Relaxed structures from a DFT study of an adlayer of MoCp on Si-terminated tetragonal MoSi2(112)

They can include metastable forms and reference structures, such as a clean host or a free molecule. Learned potentials proposed many of the starting structures, and made any amorphous part.

A slab (C30H30Mo30Si60), relaxed in rev-vdW-DF2 with the first 48 atoms held:
150
Lattice="12.8556 0 0 -3.222 9.6417 0 0 0 27.5" pbc="T T F"
Si 3.178 3.18 6
Si 9.606 3.18 6
Si -0.039 6.394 6
Si 6.389 6.394 6
Si 3.172 9.608 6
Si 9.6 9.608 6
Si 5.609 2.397 6.673
Si 12.036 2.397 6.673
Si 2.392 5.611 6.673
Si 8.82 5.611 6.673
Si -0.825 8.825 6.673
Si 5.603 8.825 6.673
Mo 1.581 1.583 7.321
Mo 8.009 1.583 7.321
Mo 4.793 4.797 7.321
Mo 11.22 4.797 7.321
Mo 1.576 8.011 7.321
Mo 8.004 8.011 7.321
Si 3.982 0.769 7.968
Si 10.41 0.769 7.968
Si 0.765 3.983 7.968
Si 7.193 3.983 7.968
Si 3.977 7.197 7.968
Si 10.404 7.197 7.968
Si 3.196 3.199 8.641
Si 9.624 3.199 8.641
Si -0.02 6.413 8.641
Si 6.407 6.413 8.641
Si 3.191 9.627 8.641
Si 9.619 9.627 8.641
Mo 5.597 2.385 9.289
Mo 12.024 2.385 9.289
Mo 2.38 5.599 9.289
Mo 8.808 5.599 9.289
Mo -0.836 8.813 9.289
Mo 5.591 8.813 9.289
Si 1.57 1.571 9.937
Si 7.997 1.571 9.937
Si 4.781 4.785 9.937
Si 11.209 4.785 9.937
Si 1.564 7.999 9.937
Si 7.992 7.999 9.937
Si 4 0.787 10.609
Si 10.428 0.787 10.609
Si 0.784 4.001 10.609
Si 7.212 4.001 10.609
Si 3.995 7.215 10.609
Si 10.423 7.215 10.609
Mo 3.187 3.192 11.242
Mo 9.62 3.197 11.224
Mo -0.022 6.413 11.265
Mo 6.395 6.402 11.26
Mo 3.197 9.625 11.273
Mo 9.613 9.616 11.251
Si 5.595 2.39 11.909
Si 12.027 2.38 11.895
Si 2.383 5.602 11.925
Si 8.798 5.601 11.907
Si -0.833 8.804 11.935
Si 5.59 8.802 11.931
Si 1.579 1.577 12.581
Si 8.037 1.6 12.588
Si 4.791 4.801 12.622
Si 11.232 4.824 12.557
Si 1.591 8.018 12.618
Si 7.995 8.002 12.574
Mo 10.451 0.779 13.148
Mo 4.013 0.794 13.165
Mo 0.782 4.012 13.156
Mo 7.221 4.024 13.166
Mo 4.011 7.218 13.192
Mo 10.41 7.219 13.154
Si 3.126 3.125 13.915
Si 9.648 3.227 13.86
Si -0.044 6.394 14.044
Si 3.209 9.622 14.009
Si 9.579 9.568 13.967
Si 6.339 6.354 14.101
Si 5.776 2.447 14.419
Si -0.742 2.479 14.393
Si 8.868 5.705 14.44
Si 2.441 5.716 14.46
Si -0.721 8.923 14.484
Si 5.7 8.94 14.473
Mo 1.514 1.548 15.128
Mo 11.179 4.804 15.093
Mo 8.232 1.743 15.17
Mo 4.642 4.612 15.219
Mo 7.997 7.989 15.181
Mo 1.629 8.076 15.206
H -1.655 7.13 16.251
H 12.316 0.313 16.474
H 6.452 0.606 16.493
H 2.889 2.264 16.499
C 9.61 3.07 16.537
C 3.5 3.16 16.622
H 10.422 3.825 16.63
H 10.839 1.238 16.743
H 6.988 9.053 16.686
C 9.873 1.704 16.844
H 7.802 4.327 16.811
C 2.619 9.409 16.792
C 0.305 0.837 16.914
H 5.414 2.117 16.913
C 4.878 3.049 16.933
C 8.264 3.351 16.91
C 3.062 4.465 16.949
H 2.021 4.754 16.905
C -1.771 6.252 16.888
H 6.034 6.619 16.945
H 4.146 7.796 16.879
H 3.787 0.624 16.986
H 0.318 5.449 16.974
C 3.112 8.098 17.011
C 1.227 9.42 17.05
H -0.411 2.942 17.162
C -0.706 5.395 17.328
C 8.711 1.148 17.439
C 0.325 2.183 17.384
C 2.011 7.308 17.449
C 7.455 8.296 17.368
C 7.734 2.174 17.499
C 5.306 4.295 17.464
C 4.187 5.171 17.475
C 0.853 8.115 17.464
H -1.717 8.717 17.494
C 1.362 0.146 17.563
H 9.021 6.533 17.702
C 6.685 7.108 17.662
C 9.994 6.064 17.795
H 2.04 6.305 17.84
H -0.117 7.78 17.803
H 8.618 0.153 17.866
H 6.275 4.526 17.881
H 4.194 6.154 17.922
H 6.798 2.085 18.034
C 1.315 2.266 18.403
C 1.948 1.024 18.512
C -1.157 4.748 18.513
C 8.08 8.701 18.607
C 10.384 5.166 18.791
H 8.681 9.59 18.767
H 1.574 3.159 18.97
C 6.928 6.757 18.987
H -0.593 4.031 19.105
H 2.767 0.781 19.187
H 6.529 5.891 19.515
H 9.759 4.807 19.607
C 7.773 7.75 19.566
H 8.134 7.752 20.594

A slab (C30H30Mo30Si60), relaxed in rev-vdW-DF2 with the first 48 atoms held:
150
Lattice="12.8556 0 0 -3.222 9.6417 0 0 0 27.5" pbc="T T F"
Si 3.178 3.18 6
Si 9.606 3.18 6
Si -0.039 6.394 6
Si 6.389 6.394 6
Si 3.172 9.608 6
Si 9.6 9.608 6
Si 5.609 2.397 6.673
Si 12.036 2.397 6.673
Si 2.392 5.611 6.673
Si 8.82 5.611 6.673
Si -0.825 8.825 6.673
Si 5.603 8.825 6.673
Mo 1.581 1.583 7.321
Mo 8.009 1.583 7.321
Mo 4.793 4.797 7.321
Mo 11.22 4.797 7.321
Mo 1.576 8.011 7.321
Mo 8.004 8.011 7.321
Si 3.982 0.769 7.968
Si 10.41 0.769 7.968
Si 0.765 3.983 7.968
Si 7.193 3.983 7.968
Si 3.977 7.197 7.968
Si 10.404 7.197 7.968
Si 3.196 3.199 8.641
Si 9.624 3.199 8.641
Si -0.02 6.413 8.641
Si 6.407 6.413 8.641
Si 3.191 9.627 8.641
Si 9.619 9.627 8.641
Mo 5.597 2.385 9.289
Mo 12.024 2.385 9.289
Mo 2.38 5.599 9.289
Mo 8.808 5.599 9.289
Mo -0.836 8.813 9.289
Mo 5.591 8.813 9.289
Si 1.57 1.571 9.937
Si 7.997 1.571 9.937
Si 4.781 4.785 9.937
Si 11.209 4.785 9.937
Si 1.564 7.999 9.937
Si 7.992 7.999 9.937
Si 4 0.787 10.609
Si 10.428 0.787 10.609
Si 0.784 4.001 10.609
Si 7.212 4.001 10.609
Si 3.995 7.215 10.609
Si 10.423 7.215 10.609
Mo -0.019 6.415 11.235
Mo 9.605 9.621 11.241
Mo 3.187 3.183 11.261
Mo 9.623 3.202 11.262
Mo 6.396 6.405 11.254
Mo 3.184 9.63 11.257
Si 5.589 2.39 11.946
Si 12.024 2.385 11.922
Si 2.392 5.581 11.899
Si 8.8 5.597 11.927
Si -0.85 8.829 11.888
Si 5.59 8.813 11.912
Si 1.599 8.034 12.543
Si 1.571 1.59 12.624
Si 8.014 1.603 12.588
Si 4.8 4.795 12.603
Si 11.234 4.814 12.582
Si 7.993 8.003 12.592
Mo 10.424 7.231 13.139
Mo 4 0.788 13.175
Mo 10.429 0.792 13.15
Mo 0.794 4.012 13.168
Mo 7.226 4.018 13.183
Mo 4.002 7.23 13.159
Si -0.002 6.447 13.876
Si 9.531 9.556 13.931
Si 9.616 3.211 14.003
Si 3.169 9.621 13.998
Si 3.11 3.104 14.116
Si 6.402 6.379 14.071
Si 2.459 5.719 14.39
Si -0.764 8.889 14.385
Si 5.708 8.885 14.429
Si -0.77 2.532 14.455
Si 5.722 2.493 14.496
Si 8.937 5.715 14.475
Mo 8.079 1.575 15.148
Mo 1.565 8.055 15.103
Mo 1.423 1.438 15.215
Mo 4.732 4.796 15.153
Mo -1.486 4.965 15.15
Mo 8.014 8 15.197
H 3.409 8.355 16.499
H 4.586 0.392 16.605
H 10.47 0.634 16.611
H 10.048 3.287 16.561
C -0.258 6.336 16.587
H 0.435 7.197 16.593
H 1.088 4.565 16.65
C 9.548 1.144 16.836
C 9.321 2.537 16.817
H -2.245 7.354 16.798
H 9.341 8.892 16.814
C 0.391 0.102 16.87
C 0.119 4.993 16.853
C 3.45 5.426 16.95
C -1.645 6.467 16.885
C 1.797 0.011 17.017
H 2.963 3.273 16.967
H 2.485 5.906 16.96
C 4.701 6.096 17.022
H 4.838 7.163 16.987
H 6.421 7.833 17.014
H -0.839 8.751 17.047
C 0.005 1.438 17.119
C 7.962 2.77 17.137
C 3.705 4.04 17.062
H 8.403 6.058 17.146
C 8.332 0.507 17.211
H 11.836 1.763 17.173
H 7.506 3.745 17.177
C 5.093 3.848 17.268
C 5.713 5.126 17.251
C 2.634 8.318 17.278
C 1.542 9.235 17.337
C 2.28 1.298 17.374
C 7.349 1.508 17.396
C -1.008 4.328 17.398
C 10.759 5.225 17.404
C 1.169 2.173 17.467
H 5.555 2.896 17.466
H 6.743 5.373 17.463
H 4.976 9.106 17.451
H 3.296 1.541 17.646
C 7.334 7.968 17.595
H 6.342 1.291 17.735
C 8.34 6.967 17.736
H -1.036 3.349 17.847
H 9.789 5.003 17.827
H 1.197 3.171 17.878
C 2.748 7.701 18.556
C 0.99 9.136 18.648
C 7.483 8.866 18.701
H 10.08 0.078 18.936
H 3.494 6.981 18.872
C 9.108 7.282 18.883
H 3.371 0.043 19.056
H 9.951 6.72 19.275
C 1.741 8.209 19.381
C 8.567 8.439 19.47
H 1.56 7.922 20.415
H 8.93 8.92 20.377

A slab (C30H30Mo30Si60), relaxed in rev-vdW-DF2 with the first 48 atoms held:
150
Lattice="12.8556 0 0 -3.222 9.6417 0 0 0 27.5" pbc="T T F"
Si 3.178 3.18 6
Si 9.606 3.18 6
Si -0.039 6.394 6
Si 6.389 6.394 6
Si 3.172 9.608 6
Si 9.6 9.608 6
Si 5.609 2.397 6.673
Si 12.036 2.397 6.673
Si 2.392 5.611 6.673
Si 8.82 5.611 6.673
Si -0.825 8.825 6.673
Si 5.603 8.825 6.673
Mo 1.581 1.583 7.321
Mo 8.009 1.583 7.321
Mo 4.793 4.797 7.321
Mo 11.22 4.797 7.321
Mo 1.576 8.011 7.321
Mo 8.004 8.011 7.321
Si 3.982 0.769 7.968
Si 10.41 0.769 7.968
Si 0.765 3.983 7.968
Si 7.193 3.983 7.968
Si 3.977 7.197 7.968
Si 10.404 7.197 7.968
Si 3.196 3.199 8.641
Si 9.624 3.199 8.641
Si -0.02 6.413 8.641
Si 6.407 6.413 8.641
Si 3.191 9.627 8.641
Si 9.619 9.627 8.641
Mo 5.597 2.385 9.289
Mo 12.024 2.385 9.289
Mo 2.38 5.599 9.289
Mo 8.808 5.599 9.289
Mo -0.836 8.813 9.289
Mo 5.591 8.813 9.289
Si 1.57 1.571 9.937
Si 7.997 1.571 9.937
Si 4.781 4.785 9.937
Si 11.209 4.785 9.937
Si 1.564 7.999 9.937
Si 7.992 7.999 9.937
Si 4 0.787 10.609
Si 10.428 0.787 10.609
Si 0.784 4.001 10.609
Si 7.212 4.001 10.609
Si 3.995 7.215 10.609
Si 10.423 7.215 10.609
Mo 3.188 9.63 11.23
Mo 9.605 9.62 11.237
Mo 3.18 3.187 11.266
Mo 9.623 3.202 11.26
Mo -0.011 6.41 11.267
Mo 6.398 6.397 11.257
Si 5.58 2.403 11.896
Si 12.028 2.386 11.912
Si 2.388 5.589 11.94
Si 8.807 5.6 11.918
Si -0.836 8.816 11.905
Si 5.596 8.796 11.903
Si 8.024 1.608 12.538
Si 1.571 1.574 12.622
Si 11.236 4.812 12.598
Si 1.605 8.027 12.582
Si 7.995 7.995 12.585
Si 4.779 4.792 12.65
Mo 10.44 7.224 13.145
Mo 4.006 0.804 13.163
Mo 10.419 0.8 13.15
Mo 0.793 4 13.189
Mo 7.22 4.007 13.164
Mo 4.016 7.226 13.168
Si 6.455 0.012 13.867
Si 9.546 9.544 13.901
Si 9.6 3.211 13.972
Si -0.004 6.41 13.982
Si 3.091 3.11 14.066
Si 6.367 6.344 14.071
Si -0.772 2.509 14.438
Si 5.693 2.474 14.392
Si 8.908 5.731 14.442
Si -0.686 8.87 14.42
Si 5.705 8.893 14.428
Si 2.484 5.752 14.493
Mo 8.04 1.574 15.086
Mo 7.979 8.023 15.13
Mo 1.39 1.368 15.228
Mo 4.716 4.701 15.245
Mo -1.6 4.874 15.18
Mo 1.762 8.194 15.155
H 10.092 2.341 16.289
H -0.022 7.073 16.406
H 7.75 3.515 16.489
H 5.967 6.996 16.482
C 3.089 9.574 16.487
H 7.084 0.734 16.597
H 4.391 1.078 16.637
H 3.122 2.639 16.613
C 0.081 0.022 16.676
C -0.62 6.232 16.723
H 4.334 7.758 16.655
H 8.941 8.874 16.721
C 4.939 0.17 16.825
H 0.854 4.556 16.755
C 3.378 8.221 16.828
C -0.205 1.385 16.931
H 11.653 1.778 16.865
C 3.782 3.439 16.911
H 10.178 7.079 16.875
H 5.777 2.455 17.049
C -0.136 4.922 16.974
H 8.232 5.795 16.977
C -2.011 6.243 16.986
H -1.305 8.469 17.021
C -1.776 9.436 17.008
C 9.394 2.137 17.102
C 5.185 3.353 17.08
C 6.759 7.461 17.061
C 8.103 2.745 17.192
C 3.383 4.764 17.204
H 2.366 5.11 17.245
C 7.956 6.755 17.393
C 2.229 7.661 17.444
C 1.978 1.002 17.528
C 0.968 1.996 17.47
C -1.224 4.155 17.463
C 5.657 4.635 17.458
C 10.471 4.952 17.451
C 1.216 8.646 17.451
C 4.542 5.497 17.561
H 6.665 4.899 17.735
H 9.505 4.624 17.813
H 1.057 2.989 17.889
H 11.666 3.174 17.896
H 2.142 6.706 17.94
H 2.944 1.121 18.002
H 4.577 6.491 17.979
H 0.265 8.535 17.953
C 6.547 8.43 18.079
H 5.712 9.12 18.12
C 9.736 1.66 18.381
C 7.663 2.578 18.545
C 8.454 7.302 18.606
H 10.662 1.163 18.651
H 6.725 2.911 18.976
C 7.582 8.323 19.02
H 9.349 6.979 19.134
C 8.676 1.934 19.263
H 7.704 8.933 19.913
H 8.633 1.663 20.316

A slab (C30H30Mo30Si60), relaxed in rev-vdW-DF2 with the first 48 atoms held:
150
Lattice="12.8556 0 0 -3.222 9.6417 0 0 0 27.5" pbc="T T F"
Si 3.178 3.18 6
Si 9.606 3.18 6
Si -0.039 6.394 6
Si 6.389 6.394 6
Si 3.172 9.608 6
Si 9.6 9.608 6
Si 5.609 2.397 6.673
Si 12.036 2.397 6.673
Si 2.392 5.611 6.673
Si 8.82 5.611 6.673
Si -0.825 8.825 6.673
Si 5.603 8.825 6.673
Mo 1.581 1.583 7.321
Mo 8.009 1.583 7.321
Mo 4.793 4.797 7.321
Mo 11.22 4.797 7.321
Mo 1.576 8.011 7.321
Mo 8.004 8.011 7.321
Si 3.982 0.769 7.968
Si 10.41 0.769 7.968
Si 0.765 3.983 7.968
Si 7.193 3.983 7.968
Si 3.977 7.197 7.968
Si 10.404 7.197 7.968
Si 3.196 3.199 8.641
Si 9.624 3.199 8.641
Si -0.02 6.413 8.641
Si 6.407 6.413 8.641
Si 3.191 9.627 8.641
Si 9.619 9.627 8.641
Mo 5.597 2.385 9.289
Mo 12.024 2.385 9.289
Mo 2.38 5.599 9.289
Mo 8.808 5.599 9.289
Mo -0.836 8.813 9.289
Mo 5.591 8.813 9.289
Si 1.57 1.571 9.937
Si 7.997 1.571 9.937
Si 4.781 4.785 9.937
Si 11.209 4.785 9.937
Si 1.564 7.999 9.937
Si 7.992 7.999 9.937
Si 4 0.787 10.609
Si 10.428 0.787 10.609
Si 0.784 4.001 10.609
Si 7.212 4.001 10.609
Si 3.995 7.215 10.609
Si 10.423 7.215 10.609
Mo 3.182 3.192 11.237
Mo 9.621 3.203 11.231
Mo -0.021 6.416 11.26
Mo 6.391 6.402 11.266
Mo 3.2 9.624 11.266
Mo 9.608 9.611 11.257
Si 5.597 2.388 11.906
Si 12.029 2.369 11.903
Si 2.384 5.6 11.912
Si 8.79 5.617 11.896
Si -0.838 8.815 11.916
Si 5.598 8.803 11.941
Si 11.234 4.821 12.537
Si 1.572 1.568 12.586
Si 8.037 1.599 12.583
Si 4.782 4.788 12.623
Si 1.591 8.027 12.598
Si 7.989 8.007 12.651
Mo 4.016 0.797 13.144
Mo 10.449 0.798 13.169
Mo 0.774 4.015 13.15
Mo 7.217 4.018 13.163
Mo 4.003 7.216 13.189
Mo 10.431 7.221 13.164
Si 3.121 3.117 13.903
Si 9.664 3.225 13.87
Si -0.046 6.426 13.97
Si 3.206 9.624 13.982
Si 6.303 6.325 14.065
Si 9.577 9.557 14.072
Si 5.743 2.445 14.422
Si -0.719 2.466 14.427
Si 2.438 5.728 14.435
Si 8.905 5.686 14.392
Si -0.74 8.947 14.438
Si 5.695 8.965 14.495
Mo 1.553 1.596 15.132
Mo -1.601 4.789 15.085
Mo 8.188 1.764 15.156
Mo 4.599 4.586 15.228
Mo 7.93 7.913 15.246
Mo 1.604 8.093 15.179
H 0.449 5.544 16.277
H 6.37 0.674 16.393
H 12.374 0.582 16.479
C 9.517 3.126 16.501
H -1.891 6.72 16.493
H 10.302 3.915 16.593
H 6.355 5.835 16.605
H 10.741 1.294 16.657
H 2.475 2.504 16.727
C 3.27 3.271 16.687
H 7.611 4.292 16.653
C 2.558 9.471 16.717
H 3.716 0.659 16.846
C 9.792 1.769 16.833
C 8.149 3.378 16.835
H 4.052 7.816 16.779
C 3.008 4.643 16.926
H 2.019 5.055 16.858
C 7.008 6.638 16.909
H 5.084 2.05 17.047
C 4.628 3.024 17.026
H 9.009 5.668 17.041
C 3.054 8.17 16.987
H -1.433 9.037 16.961
C 1.166 9.47 16.971
C 0.305 1.048 17.063
C -0.243 5.343 17.096
C 8.412 6.562 17.077
C -1.535 5.948 17.192
C 6.6 7.959 17.209
H 5.58 8.297 17.254
C 1.512 0.354 17.38
C 8.633 1.215 17.44
C 7.631 2.212 17.449
C 0.803 8.181 17.448
C 5.181 4.228 17.532
C 4.189 5.239 17.462
C 1.973 7.397 17.478
C 8.875 7.845 17.462
C 7.753 8.697 17.572
H 9.881 8.114 17.741
H -0.163 7.846 17.804
H 8.533 0.257 17.927
H 6.676 2.109 17.944
H 4.292 6.235 17.87
H 2.015 6.421 17.925
H 11.002 0.048 17.997
H 6.149 4.334 18.005
C 0.081 1.997 18.098
H -0.763 2.675 18.155
C 0.106 4.865 18.373
C 10.887 5.779 18.547
C 2.008 0.892 18.599
H 1.033 4.368 18.637
C 1.121 1.89 19.034
H 9.949 6.11 18.981
H 2.911 0.576 19.118
C -0.952 5.136 19.26
H 1.236 2.488 19.937
H -0.99 4.864 20.313
